Relaxed structures: P63/mmc MoTe2(0001) on C2/c Nb2O5(001)

8 cells of MoTe2(0001) on 3 of Nb2O5(001), with [5-1-40] along [1-30]; the film is strained by +4.0% and +3.0% in the plane and −2.1% along its normal. The learned potential PET-MAD placed the film on the substrate, for up to three pairs of terminations. DFT then relaxed up to 6 Å on each side of the interface, with the rest of the substrate held and the rest of the film rigid, and the same atoms of each slab alone.

The interface (32 Mo, 42 Nb, 105 O and 64 Te atoms), relaxed in r2SCAN+rVV10:
243
Lattice="-7.3021 -6.385 0 7.3021 -6.385 0 0 0 60.48" pbc="T T F"
O -0.197 -12.45 7.239
O -2.631 -6.065 7.239
O 2.237 -6.065 7.239
O -5.023 -4.962 8.186
O -0.155 -4.962 8.186
O 4.713 -4.962 8.186
O -4.031 -8.228 8.393
O 0.837 -8.228 8.393
O -1.597 -1.843 8.393
Nb -3.565 -6.312 8.635
Nb 1.303 -6.312 8.635
Nb 6.171 -6.312 8.635
Nb 1.222 -10.023 8.983
Nb -1.212 -3.638 8.983
Nb 3.656 -3.638 8.983
O -0.355 -10.857 9.54
O -2.789 -4.472 9.54
O 2.079 -4.472 9.54
O -2.128 -6.971 9.944
O 2.74 -6.971 9.944
O 0.306 -0.587 9.944
O -2.739 -9.77 10.484
O 2.129 -9.77 10.484
O -0.305 -3.384 10.484
O -4.549 -5.982 10.893
O 0.319 -5.982 10.893
O 5.187 -5.982 10.893
O -0.501 -8.805 11.476
O 4.367 -8.805 11.476
Nb -6.053 -7.034 11.504
Nb -1.184 -7.034 11.504
Nb 3.684 -7.034 11.504
O 1.933 -2.42 11.476
Nb -1.184 -10.632 11.57
Nb -3.618 -4.247 11.57
Nb 1.25 -4.247 11.57
O 0.351 -11.604 12.2
O -2.083 -5.219 12.2
O 2.785 -5.219 12.2
O -2.715 -7.716 12.708
O 2.153 -7.716 12.708
O -0.281 -1.331 12.708
O -2.158 -10.604 13.068
O -4.592 -4.219 13.068
O 0.276 -4.219 13.068
O -5.22 -6.727 13.578
O -0.352 -6.727 13.578
O 4.516 -6.727 13.578
Nb 1.175 -11.314 14.235
O 0.486 -9.53 14.231
Nb -3.693 -7.746 14.227
Nb 1.175 -7.746 14.227
Nb -1.259 -4.928 14.235
Nb 3.609 -4.928 14.235
O -1.948 -3.145 14.231
O 2.92 -3.145 14.231
Nb -1.259 -1.361 14.227
O -0.352 -12.332 14.883
O -2.786 -5.947 14.883
O 2.082 -5.947 14.883
O -2.158 -8.455 15.393
O 2.71 -8.455 15.393
O 0.276 -2.07 15.393
O -5.144 -4.939 15.745
O -0.276 -4.939 15.745
O 4.592 -4.939 15.745
O -4.516 -7.447 16.256
O 0.352 -7.447 16.256
O 5.22 -7.447 16.256
O -0.486 -10.25 16.908
Nb -1.175 -8.466 16.904
Nb 3.693 -8.466 16.904
Nb -3.609 -5.649 16.912
Nb 1.259 -5.649 16.912
Nb 6.127 -5.649 16.912
O -2.92 -3.865 16.908
O 1.948 -3.865 16.908
Nb 1.259 -2.081 16.904
O -6.95 -6.667 17.56
O -2.082 -6.667 17.56
O 2.786 -6.667 17.56
O -2.71 -9.175 18.07
O 2.158 -9.175 18.07
O -0.276 -2.79 18.07
O -4.592 -5.659 18.423
O 0.276 -5.659 18.423
O 5.144 -5.659 18.423
O -5.22 -8.167 18.933
O -0.352 -8.167 18.933
O 4.516 -8.167 18.933
O 0.486 -10.97 19.585
Nb -3.693 -9.186 19.581
Nb 1.175 -9.186 19.581
Nb -6.127 -6.369 19.589
Nb -1.259 -6.369 19.589
Nb 3.609 -6.369 19.589
O -1.948 -4.585 19.585
O 2.92 -4.585 19.585
Nb -1.259 -2.801 19.581
O -2.786 -7.388 20.237
O 2.082 -7.387 20.237
O -0.352 -1.002 20.237
O -2.143 -9.909 20.705
O 2.731 -9.909 20.709
O 0.289 -3.528 20.724
O -5.141 -6.394 21.103
O -0.271 -6.392 21.103
O 4.595 -6.394 21.103
O 0.356 -8.896 21.6
O -2.074 -2.511 21.602
O 2.788 -2.513 21.607
Nb -1.18 -9.88 22.22
Nb -3.607 -3.496 22.224
Nb 1.251 -3.487 22.239
O -0.48 -11.69 22.306
Nb -3.603 -7.081 22.286
Nb 1.266 -7.08 22.289
Nb 6.137 -7.08 22.282
O -2.912 -5.309 22.305
O 1.947 -5.303 22.329
O -2.103 -8.129 22.897
O 2.773 -8.127 22.891
O 0.335 -1.74 22.894
O 2.13 -10.714 23.322
O 4.563 -4.336 23.326
O -0.292 -4.325 23.376
O -4.555 -7.117 23.839
O 0.308 -7.138 23.839
O 5.186 -7.131 23.836
O -0.376 -9.641 24.221
O -2.782 -3.269 24.239
O 2.082 -3.24 24.26
Nb 1.209 -10.436 24.815
Nb 3.653 -4.077 24.829
Nb -1.204 -4.054 24.875
Nb -1.15 -7.784 25.126
Nb 3.734 -7.785 25.116
Nb 1.304 -1.369 25.143
O -1.549 -5.87 25.432
O 3.29 -5.882 25.405
O -6.467 -5.847 25.38
O -2.608 -9.101 25.587
O 2.271 -9.078 25.555
O -0.13 -2.694 25.61
O -0.17 -8.138 26.478
O 4.709 -8.098 26.482
O -5.008 -7.964 26.512
Te -1.419 -9.75 29.043
Te 2.223 -9.733 29.028
Te -6.919 -6.541 29.038
Te -3.232 -6.54 29.028
Te -1.427 -3.378 29.037
Te 0.423 -6.51 29.065
Te 4.039 -6.509 29.077
Te 2.234 -3.395 29.051
Mo -3.25 -8.666 30.777
Mo 0.402 -8.657 30.781
Mo 4.055 -8.664 30.778
Mo -5.073 -5.478 30.775
Mo -1.422 -5.477 30.808
Mo 2.228 -5.469 30.846
Mo 5.88 -5.471 30.813
Mo 0.404 -2.288 30.774
Te -1.422 -9.722 32.54
Te 2.229 -9.738 32.524
Te -6.888 -6.55 32.536
Te -3.258 -6.546 32.537
Te -1.423 -3.343 32.536
Te 0.392 -6.553 32.566
Te 4.065 -6.556 32.566
Te 2.228 -3.327 32.552
Te -3.25 -8.653 36.074
Te 0.401 -8.653 36.074
Te 4.052 -8.653 36.074
Te -5.076 -5.46 36.074
Te -1.425 -5.46 36.074
Te 2.226 -5.46 36.074
Te 5.877 -5.46 36.074
Te 0.401 -2.268 36.074
Mo -1.425 -9.72 37.834
Mo 2.226 -9.72 37.834
Mo -6.901 -6.527 37.834
Mo -3.25 -6.527 37.834
Mo 0.401 -6.527 37.834
Mo 4.052 -6.527 37.834
Mo -1.425 -3.335 37.834
Mo 2.226 -3.335 37.834
Te -3.251 -8.652 39.593
Te 0.4 -8.652 39.593
Te 4.051 -8.652 39.593
Te -5.076 -5.46 39.593
Te -1.425 -5.46 39.593
Te 2.226 -5.46 39.593
Te 5.877 -5.46 39.593
Te 0.4 -2.267 39.593
Te -1.424 -9.722 43.053
Te 2.227 -9.721 43.053
Te -6.901 -6.529 43.053
Te -3.25 -6.529 43.053
Te 0.401 -6.529 43.053
Te 4.052 -6.529 43.053
Te -1.424 -3.337 43.053
Te 2.226 -3.337 43.053
Mo -3.25 -8.654 44.813
Mo 0.401 -8.654 44.813
Mo 4.052 -8.654 44.813
Mo -5.076 -5.462 44.813
Mo -1.425 -5.462 44.813
Mo 2.226 -5.462 44.813
Mo 5.877 -5.462 44.813
Mo 0.401 -2.269 44.813
Te -1.425 -9.72 46.573
Te 2.226 -9.72 46.573
Te -6.902 -6.528 46.573
Te -3.251 -6.528 46.573
Te 0.4 -6.528 46.573
Te 4.051 -6.528 46.573
Te -1.425 -3.335 46.573
Te 2.226 -3.335 46.573
Te -3.254 -8.644 49.939
Te 0.397 -8.644 49.939
Te 4.048 -8.644 49.939
Te -5.08 -5.452 49.939
Te -1.428 -5.452 49.939
Te 2.223 -5.452 49.939
Te 5.873 -5.452 49.939
Te 0.397 -2.259 49.939
Mo -1.43 -9.713 51.693
Mo 2.221 -9.713 51.693
Mo -6.906 -6.52 51.693
Mo -3.255 -6.52 51.693
Mo 0.396 -6.52 51.693
Mo 4.047 -6.52 51.693
Mo -1.43 -3.328 51.693
Mo 2.221 -3.328 51.693
Te -3.254 -8.643 53.447
Te 0.397 -8.643 53.447
Te 4.048 -8.643 53.447
Te -5.079 -5.45 53.447
Te -1.428 -5.45 53.447
Te 2.223 -5.45 53.447
Te 5.874 -5.45 53.447
Te 0.397 -2.258 53.447

The strained slab of P63/mmc MoTe2(0001) alone (32 Mo and 64 Te atoms), relaxed in r2SCAN+rVV10:
96
Lattice="-7.3021 -6.385 0 7.3021 -6.385 0 0 0 38.4" pbc="T T F"
Te -1.427 -9.608 7.076
Te 2.224 -9.608 7.076
Te -6.903 -6.416 7.076
Te -3.252 -6.416 7.076
Te 0.399 -6.416 7.076
Te 4.05 -6.416 7.076
Te -1.427 -3.223 7.076
Te 2.224 -3.223 7.076
Mo -3.254 -8.539 8.83
Mo 0.397 -8.539 8.83
Mo 4.048 -8.539 8.83
Mo -5.079 -5.346 8.83
Mo -1.428 -5.346 8.83
Mo 2.223 -5.346 8.83
Mo 5.874 -5.346 8.83
Mo 0.397 -2.154 8.83
Te -1.427 -9.607 10.584
Te 2.224 -9.607 10.584
Te -6.904 -6.415 10.584
Te -3.253 -6.415 10.584
Te 0.398 -6.415 10.584
Te 4.049 -6.415 10.584
Te -1.427 -3.222 10.584
Te 2.224 -3.222 10.584
Te -3.249 -8.531 13.951
Te 0.402 -8.531 13.951
Te 4.053 -8.531 13.951
Te -5.074 -5.338 13.951
Te -1.423 -5.338 13.951
Te 2.228 -5.338 13.951
Te 5.879 -5.338 13.951
Te 0.402 -2.146 13.951
Mo -1.423 -9.598 15.711
Mo 2.228 -9.598 15.711
Mo -6.9 -6.405 15.711
Mo -3.249 -6.405 15.711
Mo 0.402 -6.405 15.711
Mo 4.053 -6.405 15.711
Mo -1.423 -3.213 15.711
Mo 2.228 -3.213 15.711
Te -3.249 -8.53 17.47
Te 0.402 -8.53 17.47
Te 4.053 -8.53 17.47
Te -5.075 -5.337 17.47
Te -1.424 -5.338 17.47
Te 2.227 -5.338 17.47
Te 5.878 -5.338 17.47
Te 0.402 -2.145 17.47
Te -1.423 -9.599 20.93
Te 2.228 -9.599 20.93
Te -6.9 -6.407 20.93
Te -3.249 -6.407 20.93
Te 0.402 -6.407 20.93
Te 4.053 -6.407 20.93
Te -1.423 -3.214 20.93
Te 2.228 -3.214 20.93
Mo -3.249 -8.532 22.691
Mo 0.402 -8.532 22.691
Mo 4.053 -8.532 22.691
Mo -5.074 -5.34 22.691
Mo -1.423 -5.34 22.691
Mo 2.228 -5.34 22.691
Mo 5.879 -5.34 22.691
Mo 0.402 -2.147 22.691
Te -1.424 -9.598 24.45
Te 2.227 -9.598 24.45
Te -6.9 -6.405 24.45
Te -3.249 -6.405 24.45
Te 0.402 -6.405 24.45
Te 4.053 -6.405 24.45
Te -1.424 -3.213 24.45
Te 2.227 -3.213 24.45
Te -3.253 -8.522 27.816
Te 0.398 -8.522 27.816
Te 4.049 -8.522 27.816
Te -5.078 -5.329 27.816
Te -1.427 -5.329 27.816
Te 2.224 -5.329 27.816
Te 5.875 -5.329 27.816
Te 0.398 -2.137 27.816
Mo -1.428 -9.59 29.57
Mo 2.223 -9.59 29.57
Mo -6.905 -6.398 29.57
Mo -3.254 -6.398 29.57
Mo 0.397 -6.398 29.57
Mo 4.048 -6.398 29.57
Mo -1.428 -3.205 29.57
Mo 2.223 -3.205 29.57
Te -3.252 -8.521 31.324
Te 0.399 -8.521 31.324
Te 4.05 -8.521 31.324
Te -5.078 -5.328 31.324
Te -1.427 -5.328 31.324
Te 2.224 -5.328 31.324
Te 5.875 -5.328 31.324
Te 0.399 -2.135 31.324
